Relaxed structures: Immm Rb2PtS2(001) on Ia-3 In2O3(100)

4 cells of Rb2PtS2(001) on 1 of In2O3(100), with [2-10] along [001]; the film is strained by −1.2% and −1.5% in the plane and +0.9% along its normal. The learned potential PET-MAD placed the film on the substrate, for up to three pairs of terminations. DFT then relaxed up to 6 Å on each side of the interface, with the rest of the substrate held and the rest of the film rigid, and the same atoms of each slab alone.

The interface (64 In, 96 O, 20 Pt, 40 Rb and 40 S atoms), relaxed in r2SCAN+rVV10:
260
Lattice="10.1503 0 0 0 10.1503 0 0 0 60.48" pbc="T T F"
O 6.409 3.886 7.388
O 8.836 6.259 7.387
In 5.575 2.577 8.595
In 7.619 5.078 8.619
In 9.663 7.572 8.596
In 2.544 0 9.148
O 3.721 1.761 9.29
O 1.368 8.387 9.287
O 8.963 3.626 9.63
O 6.267 6.527 9.627
O 6.556 1.081 9.654
O 8.681 9.07 9.651
O 1.162 1.143 10.134
O 3.92 9.009 10.14
O 6.185 3.774 10.238
O 9.039 6.376 10.234
In 7.704 2.471 10.899
In 7.526 7.684 10.897
In 5.189 0.315 11.001
In 10.041 9.839 11.001
In 2.545 2.448 11.051
In 9.93 4.764 11.083
In 5.3 5.39 11.079
In 2.536 7.704 11.052
O 3.901 3.886 11.915
O 1.177 6.267 11.917
O 9.044 1.218 12.001
O 6.186 8.935 12.001
O 3.561 1.08 12.306
O 1.169 3.529 12.254
O 3.909 6.622 12.255
O 1.516 9.072 12.306
O 8.54 3.906 12.434
O 6.691 6.246 12.432
O 6.309 1.545 12.458
O 8.921 8.608 12.458
In 7.613 0.001 13.217
In 2.538 5.075 13.163
In 4.769 2.532 13.52
In 9.796 2.534 13.538
In 0.306 7.62 13.521
In 5.43 7.617 13.537
In 2.538 0 13.881
In 7.613 5.076 13.91
O 1.201 1.568 14.639
O 6.276 3.507 14.639
O 8.949 6.643 14.639
O 3.874 8.582 14.639
O 8.582 1.111 14.729
O 3.507 3.964 14.729
O 1.568 6.186 14.729
O 6.643 9.04 14.729
O 3.964 1.201 15.096
O 9.04 3.874 15.096
O 6.186 6.276 15.096
O 1.111 8.949 15.096
In 0 0.34 16.066
In 2.538 2.538 16.066
In 7.613 2.538 16.066
In 5.075 4.735 16.066
In 0 5.415 16.066
In 2.538 7.613 16.066
In 7.613 7.613 16.066
In 5.075 9.81 16.066
O 6.186 1.201 17.035
O 1.111 3.874 17.035
O 3.964 6.276 17.035
O 9.04 8.949 17.035
O 1.568 1.111 17.402
O 6.643 3.964 17.402
O 8.582 6.186 17.402
O 3.507 9.04 17.402
O 8.949 1.568 17.492
O 3.874 3.507 17.492
O 1.201 6.643 17.492
O 6.276 8.582 17.492
In 7.613 0 18.263
In 2.538 5.075 18.263
In 0.34 2.538 18.603
In 5.415 2.538 18.603
In 4.735 7.613 18.603
In 9.81 7.613 18.603
In 2.538 0 18.943
In 7.613 5.075 18.943
O 3.874 1.568 19.714
O 8.949 3.507 19.714
O 6.276 6.643 19.714
O 1.201 8.582 19.714
O 6.643 1.111 19.804
O 1.568 3.964 19.804
O 3.507 6.186 19.804
O 8.582 9.04 19.804
O 1.111 1.201 20.171
O 6.186 3.874 20.171
O 9.04 6.276 20.171
O 3.964 8.949 20.171
In 5.075 0.34 21.141
In 2.538 2.538 21.141
In 7.613 2.538 21.141
In 0 4.735 21.141
In 5.075 5.415 21.141
In 2.538 7.613 21.141
In 7.613 7.613 21.141
In 0 9.81 21.141
O 9.04 1.201 22.11
O 3.964 3.874 22.11
O 1.111 6.276 22.11
O 6.186 8.949 22.11
O 3.507 1.111 22.477
O 8.582 3.964 22.477
O 6.643 6.186 22.477
O 1.568 9.04 22.477
O 6.276 1.568 22.568
O 1.201 3.507 22.568
O 3.874 6.643 22.568
O 8.949 8.582 22.568
In 2.541 5.074 23.281
In 7.615 10.148 23.303
In 4.723 2.516 23.669
In 9.828 2.531 23.685
In 0.362 7.636 23.665
In 5.394 7.614 23.682
In 7.592 5.059 24.044
In 2.544 10.147 24.013
O 1.218 1.55 24.777
O 3.465 3.908 24.791
O 1.64 6.246 24.775
O 3.866 8.593 24.788
O 8.613 1.067 24.868
O 8.968 6.638 24.873
O 6.604 9.086 24.868
O 6.224 3.483 24.972
O 1.098 8.974 25.23
O 4.004 1.19 25.251
O 8.948 3.862 25.289
O 6.24 6.263 25.288
In 0.169 5.365 26.028
In 4.863 4.773 26.108
In 7.666 7.768 26.12
In 0.045 0.355 26.248
In 7.555 2.341 26.166
In 2.603 2.474 26.247
In 2.485 7.684 26.258
In 5.05 9.789 26.261
O 1.179 3.822 26.941
O 3.923 6.321 27.071
O 8.989 9.035 27.193
O 6.239 1.08 27.313
O 0.997 6.661 27.464
O 1.504 1.128 27.621
O 3.588 9.069 27.61
O 8.843 1.713 27.739
O 3.911 3.599 27.654
O 6.397 8.355 27.74
In 2.368 5.15 28.367
In 7.637 10.096 28.431
In 0.356 2.584 28.655
In 4.688 7.591 28.695
Rb 3.755 1.219 29.328
Rb 1.248 8.877 29.352
O 0.714 4.412 29.458
Rb 9.065 6.396 29.539
Rb 5.957 3.854 29.617
O 3.044 6.726 29.559
S 8.208 9.475 30.807
S 5.723 6.849 31.138
S 0.64 1.794 31.219
Pt 5.906 9.2 31.349
Pt 8.439 1.604 31.411
S 6.106 1.375 31.677
Pt 0.851 4.125 31.75
S 3.194 4.277 31.719
Pt 3.392 6.615 31.734
S 8.613 3.902 31.835
S 3.621 9.004 31.818
S 1.081 6.434 32.156
Rb 0.799 9.297 33.445
Rb 3.303 1.628 33.483
Rb 5.853 4.171 33.523
Rb 8.362 6.694 33.465
Rb 7.153 0.348 34.621
Rb 9.73 2.868 34.677
Rb 4.622 7.918 34.686
Rb 2.15 5.333 34.825
Pt 2.105 0.312 36.547
S 4.458 0.497 36.55
Pt 4.642 2.85 36.547
S 6.996 3.034 36.55
Pt 7.18 5.387 36.547
S 9.534 5.572 36.55
Pt 9.717 7.925 36.547
S 1.921 8.109 36.55
S 9.902 0.127 36.55
S 2.289 2.665 36.55
S 4.827 5.202 36.55
S 7.364 7.74 36.55
Rb 7.18 0.313 38.452
Rb 9.717 2.85 38.452
Rb 2.105 5.388 38.452
Rb 4.642 7.925 38.452
Rb 3.375 1.583 39.584
Rb 5.913 4.12 39.584
Rb 8.45 6.658 39.584
Rb 0.837 9.195 39.584
S 6.096 1.396 41.488
Pt 8.449 1.581 41.484
S 0.652 1.766 41.487
S 8.633 3.933 41.488
Pt 0.836 4.118 41.484
S 3.19 4.303 41.487
S 1.02 6.471 41.488
Pt 3.374 6.656 41.484
S 5.727 6.841 41.487
S 3.558 9.009 41.488
Pt 5.911 9.194 41.484
S 8.265 9.378 41.487
Rb 3.373 1.581 43.389
Rb 5.911 4.119 43.389
Rb 8.448 6.657 43.389
Rb 0.836 9.194 43.389
Rb 7.181 0.314 44.522
Rb 9.719 2.852 44.522
Rb 2.106 5.389 44.522
Rb 4.644 7.927 44.522
S 9.902 0.127 46.425
Pt 2.105 0.312 46.422
S 4.458 0.497 46.425
S 2.289 2.665 46.425
Pt 4.642 2.85 46.422
S 6.996 3.034 46.425
S 4.827 5.202 46.425
Pt 7.18 5.387 46.422
S 9.534 5.572 46.425
S 7.364 7.74 46.425
Pt 9.717 7.925 46.422
S 1.921 8.109 46.425
Rb 7.181 0.311 48.346
Rb 9.719 2.848 48.346
Rb 2.106 5.386 48.346
Rb 4.643 7.924 48.346
Rb 3.373 1.584 49.416
Rb 5.91 4.122 49.416
Rb 8.448 6.659 49.416
Rb 0.835 9.197 49.416
S 6.097 1.394 51.379
Pt 8.448 1.581 51.38
S 0.65 1.767 51.386
S 8.634 3.931 51.379
Pt 0.835 4.118 51.38
S 3.188 4.304 51.386
S 1.021 6.469 51.379
Pt 3.373 6.656 51.38
S 5.726 6.842 51.386
S 3.559 9.006 51.379
Pt 5.91 9.193 51.38
S 8.263 9.379 51.386
Rb 3.378 1.582 53.093
Rb 5.916 4.119 53.093
Rb 8.453 6.657 53.093
Rb 0.841 9.194 53.093

The strained slab of Immm Rb2PtS2(001) alone (20 Pt, 40 Rb and 40 S atoms), relaxed in r2SCAN+rVV10:
100
Lattice="10.1503 0 0 0 10.1503 0 0 0 38.4" pbc="T T F"
Rb 3.382 1.584 7.63
Rb 5.919 4.124 7.63
Rb 8.458 6.66 7.627
Rb 0.846 9.199 7.629
S 6.105 1.4 9.3
Pt 8.457 1.585 9.281
S 0.659 1.771 9.3
S 8.643 3.938 9.301
Pt 0.844 4.123 9.281
S 3.196 4.308 9.3
S 1.031 6.475 9.3
Pt 3.383 6.66 9.281
S 5.735 6.846 9.301
S 3.567 9.012 9.302
Pt 5.919 9.198 9.281
S 8.271 9.384 9.299
Rb 3.382 1.585 11.275
Rb 5.921 4.123 11.276
Rb 8.458 6.663 11.276
Rb 0.844 9.198 11.276
Rb 7.188 0.315 12.324
Rb 9.725 2.852 12.324
Rb 2.114 5.39 12.324
Rb 4.65 7.927 12.324
S 9.909 0.13 14.263
Pt 2.112 0.315 14.26
S 4.466 0.5 14.263
S 2.296 2.668 14.263
Pt 4.65 2.853 14.26
S 7.003 3.038 14.263
S 4.834 5.205 14.263
Pt 7.187 5.39 14.26
S 9.541 5.575 14.263
S 7.372 7.743 14.263
Pt 9.725 7.928 14.26
S 1.928 8.113 14.263
Rb 7.187 0.316 16.164
Rb 9.725 2.853 16.164
Rb 2.112 5.391 16.164
Rb 4.649 7.928 16.164
Rb 3.382 1.586 17.297
Rb 5.92 4.123 17.297
Rb 8.457 6.661 17.297
Rb 0.845 9.199 17.297
S 6.103 1.399 19.201
Pt 8.456 1.584 19.197
S 0.659 1.769 19.2
S 8.64 3.937 19.201
Pt 0.843 4.122 19.197
S 3.197 4.306 19.2
S 1.028 6.474 19.201
Pt 3.381 6.659 19.197
S 5.735 6.844 19.2
S 3.565 9.012 19.201
Pt 5.918 9.197 19.197
S 8.272 9.381 19.2
Rb 3.381 1.585 21.102
Rb 5.918 4.122 21.102
Rb 8.456 6.66 21.102
Rb 0.843 9.197 21.102
Rb 7.189 0.317 22.235
Rb 9.726 2.855 22.235
Rb 2.114 5.392 22.235
Rb 4.651 7.93 22.235
S 9.909 0.13 24.138
Pt 2.112 0.315 24.135
S 4.466 0.5 24.138
S 2.296 2.668 24.138
Pt 4.65 2.853 24.135
S 7.003 3.038 24.138
S 4.834 5.205 24.138
Pt 7.187 5.39 24.135
S 9.541 5.575 24.138
S 7.372 7.743 24.138
Pt 9.725 7.928 24.135
S 1.928 8.113 24.138
Rb 7.188 0.314 26.059
Rb 9.726 2.852 26.059
Rb 2.113 5.389 26.059
Rb 4.651 7.927 26.059
Rb 3.38 1.587 27.129
Rb 5.918 4.125 27.129
Rb 8.455 6.662 27.129
Rb 0.843 9.2 27.129
S 6.104 1.397 29.092
Pt 8.455 1.584 29.093
S 0.658 1.77 29.098
S 8.641 3.935 29.092
Pt 0.842 4.121 29.093
S 3.195 4.307 29.098
S 1.029 6.472 29.092
Pt 3.38 6.659 29.093
S 5.733 6.845 29.098
S 3.566 9.01 29.092
Pt 5.918 9.197 29.093
S 8.271 9.382 29.098
Rb 3.386 1.585 30.806
Rb 5.923 4.122 30.806
Rb 8.461 6.66 30.806
Rb 0.848 9.198 30.806

The interface (64 In, 96 O, 20 Pt, 40 Rb and 40 S atoms), relaxed in r2SCAN+rVV10:
260
Lattice="10.1503 0 0 0 10.1503 0 0 0 60.48" pbc="T T F"
O 9.063 6.175 7.303
In 9.81 7.582 8.512
In 8.007 5.124 8.721
In 4.911 7.549 8.83
In 2.464 0.05 9.044
O 1.586 8.314 8.955
O 6.762 7.004 9.064
O 3.758 1.6 9.408
O 9.254 3.575 9.518
O 6.848 0.972 9.602
O 3.711 6.112 9.609
O 8.887 9.05 9.6
O 6.502 4.15 9.792
O 4.014 9.008 9.91
O 1.096 1.173 10.053
O 9.12 6.37 10.182
In 7.719 2.528 10.629
In 5.231 0.528 10.744
In 5.186 5.231 10.943
In 2.558 7.486 10.857
In 7.685 7.775 10.906
In 2.567 2.405 10.974
In 10.078 9.917 11.028
In 10.044 4.728 11.054
O 3.969 3.799 11.846
O 6.163 8.992 11.825
O 9.011 1.278 11.917
O 1.167 6.225 11.865
O 1.588 8.976 12.109
O 3.58 1.018 12.225
O 1.238 3.496 12.218
O 6.661 6.248 12.162
O 6.303 1.668 12.285
O 8.538 3.937 12.288
O 3.912 6.586 12.31
O 8.939 8.676 12.442
In 7.537 0.091 13.088
In 2.576 5.068 13.097
In 4.767 2.494 13.445
In 9.784 2.545 13.443
In 0.34 7.61 13.426
In 5.429 7.638 13.394
In 7.593 5.089 13.761
In 2.547 10.12 13.75
O 1.201 1.568 14.524
O 6.276 3.507 14.524
O 8.949 6.643 14.524
O 3.874 8.582 14.524
O 8.582 1.111 14.614
O 3.507 3.964 14.614
O 1.568 6.186 14.614
O 6.643 9.04 14.614
O 3.964 1.201 14.981
O 9.04 3.874 14.981
O 6.186 6.276 14.981
O 1.111 8.949 14.981
In 0 0.34 15.95
In 2.538 2.538 15.95
In 7.613 2.538 15.95
In 5.075 4.735 15.95
In 0 5.415 15.95
In 2.538 7.613 15.95
In 7.613 7.613 15.95
In 5.075 9.81 15.95
O 6.186 1.201 16.92
O 1.111 3.874 16.92
O 3.964 6.276 16.92
O 9.04 8.949 16.92
O 1.568 1.111 17.287
O 6.643 3.964 17.287
O 8.582 6.186 17.287
O 3.507 9.04 17.287
O 8.949 1.568 17.377
O 3.874 3.507 17.377
O 1.201 6.643 17.377
O 6.276 8.582 17.377
In 7.613 0 18.148
In 2.538 5.075 18.148
In 0.34 2.538 18.488
In 5.415 2.538 18.488
In 4.735 7.613 18.488
In 9.81 7.613 18.488
In 2.538 0 18.828
In 7.613 5.075 18.828
O 3.874 1.568 19.599
O 8.949 3.507 19.599
O 6.276 6.643 19.599
O 1.201 8.582 19.599
O 6.643 1.111 19.689
O 1.568 3.964 19.689
O 3.507 6.186 19.689
O 8.582 9.04 19.689
O 1.111 1.201 20.056
O 6.186 3.874 20.056
O 9.04 6.276 20.056
O 3.964 8.949 20.056
In 5.075 0.34 21.026
In 2.538 2.538 21.026
In 7.613 2.538 21.026
In 0 4.735 21.026
In 5.075 5.415 21.026
In 2.538 7.613 21.026
In 7.613 7.613 21.026
In 0 9.81 21.026
O 9.04 1.201 21.995
O 3.964 3.874 21.995
O 1.111 6.276 21.995
O 6.186 8.949 21.995
O 3.507 1.111 22.362
O 8.582 3.964 22.362
O 6.643 6.186 22.362
O 1.568 9.04 22.362
O 6.276 1.568 22.453
O 1.201 3.507 22.453
O 3.874 6.643 22.453
O 8.949 8.582 22.453
In 7.607 0.032 23.201
In 2.568 5.052 23.21
In 0.365 7.63 23.545
In 4.725 2.504 23.567
In 9.816 2.542 23.57
In 5.387 7.637 23.554
In 7.591 5.089 23.909
In 2.56 10.103 23.907
O 1.212 1.517 24.623
O 6.25 3.522 24.686
O 1.619 6.226 24.661
O 3.846 8.53 24.679
O 6.561 9.151 24.715
O 8.545 1.164 24.784
O 3.526 3.884 24.764
O 8.96 6.655 24.775
O 8.997 3.921 25.137
O 6.206 6.325 25.149
O 1.082 8.942 25.102
O 4.012 1.137 25.152
In 0.171 5.372 25.931
In 7.649 7.834 25.928
In 10.138 0.34 26.052
In 2.584 2.394 26.115
In 7.541 2.592 26.107
In 5.019 4.769 26.078
In 2.494 7.607 26.18
In 4.958 9.694 26.249
O 1.191 3.772 26.773
O 3.645 5.973 27.017
O 9.03 9.007 27.067
O 6.097 1.202 27.313
O 6.62 4.143 27.444
O 0.971 6.624 27.414
O 6.399 8.54 27.44
O 1.352 1.124 27.485
O 3.388 9.014 27.454
O 8.755 1.677 27.581
O 3.768 3.26 27.795
In 7.607 10.094 28.215
In 2.255 4.985 28.269
In 0.219 2.591 28.477
In 5.611 2.806 28.641
Rb 4.881 7.174 28.958
Rb 0.921 8.737 29.065
O 0.426 4.468 29.184
Rb 8.553 6.172 29.184
Rb 3.23 0.813 29.287
S 7.992 9.814 30.682
S 5.903 1.946 31.014
S 3.045 4.838 31.022
Pt 8.274 1.993 31.155
S 0.473 2.085 31.191
Pt 5.704 9.698 31.357
Pt 0.727 4.473 31.531
S 0.894 6.823 31.729
Pt 3.242 7.113 31.711
S 8.521 4.219 31.794
S 5.619 7.432 31.895
S 3.445 9.453 31.993
Rb 5.644 4.591 33.241
Rb 3.081 2.213 33.272
Rb 0.587 9.631 33.311
Rb 8.355 6.995 33.401
Rb 6.928 0.747 34.394
Rb 9.568 3.239 34.596
Rb 1.926 5.796 34.578
Rb 4.447 8.329 34.748
S 9.708 0.541 36.413
Pt 1.911 0.726 36.41
S 4.265 0.91 36.413
S 2.095 3.078 36.413
Pt 4.449 3.263 36.41
S 6.802 3.448 36.413
S 4.633 5.616 36.413
Pt 6.986 5.801 36.41
S 9.34 5.985 36.413
S 7.171 8.153 36.413
Pt 9.524 8.338 36.41
S 1.727 8.523 36.413
Rb 6.986 0.726 38.314
Rb 9.524 3.264 38.314
Rb 1.911 5.801 38.314
Rb 4.449 8.339 38.314
Rb 3.181 1.996 39.447
Rb 5.719 4.534 39.447
Rb 8.256 7.072 39.447
Rb 0.644 9.609 39.447
Pt 8.255 1.994 41.347
Pt 0.642 4.532 41.347
Pt 3.18 7.069 41.347
Pt 5.717 9.607 41.347
S 5.902 1.809 41.351
S 0.458 2.179 41.35
S 8.439 4.347 41.351
S 2.996 4.717 41.35
S 0.827 6.885 41.351
S 5.534 7.254 41.35
S 3.364 9.422 41.351
S 8.071 9.792 41.35
Rb 3.18 1.995 43.252
Rb 5.717 4.533 43.252
Rb 8.255 7.07 43.252
Rb 0.642 9.608 43.252
Rb 6.988 0.728 44.385
Rb 9.525 3.265 44.385
Rb 1.913 5.803 44.385
Rb 4.45 8.34 44.385
S 9.708 0.541 46.288
Pt 1.911 0.726 46.285
S 4.265 0.91 46.288
S 2.095 3.078 46.288
Pt 4.449 3.263 46.285
S 6.802 3.448 46.288
S 4.633 5.616 46.288
Pt 6.986 5.801 46.285
S 9.34 5.985 46.288
S 7.171 8.153 46.288
Pt 9.524 8.338 46.285
S 1.727 8.523 46.288
Rb 6.987 0.724 48.209
Rb 9.525 3.262 48.209
Rb 1.912 5.8 48.209
Rb 4.45 8.337 48.209
Rb 3.179 1.998 49.279
Rb 5.717 4.535 49.279
Rb 8.254 7.073 49.279
Rb 0.642 9.61 49.279
S 5.903 1.807 51.242
Pt 8.254 1.994 51.243
S 0.457 2.18 51.248
S 8.44 4.345 51.242
Pt 0.641 4.532 51.243
S 2.994 4.718 51.248
S 0.828 6.882 51.242
Pt 3.179 7.069 51.243
S 5.532 7.255 51.248
S 3.365 9.42 51.242
Pt 5.717 9.607 51.243
S 8.069 9.793 51.248
Rb 3.184 1.995 52.956
Rb 5.722 4.533 52.956
Rb 8.26 7.07 52.956
Rb 0.647 9.608 52.956
